Relaxed surfaces of PaPd5Hg2 (P4/mmm)

Miller indices refer to the conventional cell with roughly a = 4.2 Å, c = 7.8 Å. A slab's termination, or an adsorbate's site, needn't be the most stable one. Unless it was free, the lattice is the bulk crystal's, which may come from another functional.

A (001) slab (2 Hg, 1 Pa and 5 Pd atoms), relaxed in RPBE with the first 2 atoms held:
8
Lattice="4.25 0 0 0 4.25 0 0 0 23.7364" pbc="T T F"
Pa 0 0 11.868
Pd 2.125 2.125 11.868
Hg 0 0 7.85
Pd 2.125 0 9.96
Pd 0 2.125 9.96
Pd 2.125 0 13.805
Pd 0 2.125 13.805
Hg 2.125 2.125 15.909

A (001) slab with CO added as an adsorbate (1 C, 4 Hg, 1 O, 2 Pa and 10 Pd atoms), relaxed in RPBE with the first 10 atoms held:
18
Lattice="4.25 4.25 0 -4.25 4.25 0 0 0 23.7364" pbc="T T F"
Hg 0 0 6.6
Hg 0 4.25 6.6
Pd 0 2.125 8.71
Pd -2.125 4.25 8.71
Pd 2.125 4.25 8.71
Pd 0 6.375 8.71
Pa 0 0 10.618
Pd -2.125 2.125 10.618
Pd 2.125 2.125 10.618
Pa 0 4.25 10.618
Pd -2.138 4.267 12.536
Pd 2.143 4.254 12.496
Pd 0.006 6.368 12.539
Pd -0.012 2.163 12.725
C -0.068 2.34 14.7
Hg 0.829 7.665 15.018
Hg -1.21 5.518 15.065
O -0.141 2.395 15.856

A (001) slab (4 Hg, 2 Pa and 10 Pd atoms), relaxed in RPBE with the first 10 atoms held:
16
Lattice="4.25 4.25 0 -4.25 4.25 0 0 0 23.7364" pbc="T T F"
Hg 0 0 6.6
Hg 0 4.25 6.6
Pd 0 2.125 8.71
Pd -2.125 4.25 8.71
Pd 2.125 4.25 8.71
Pd 0 6.375 8.71
Pa 0 0 10.618
Pd -2.125 2.125 10.618
Pd 2.125 2.125 10.618
Pa 0 4.25 10.618
Pd -0.001 2.127 12.543
Pd -2.127 4.251 12.541
Pd 2.123 4.251 12.542
Pd -0.001 6.377 12.541
Hg -4.245 4.245 14.632
Hg -0.015 4.265 14.632
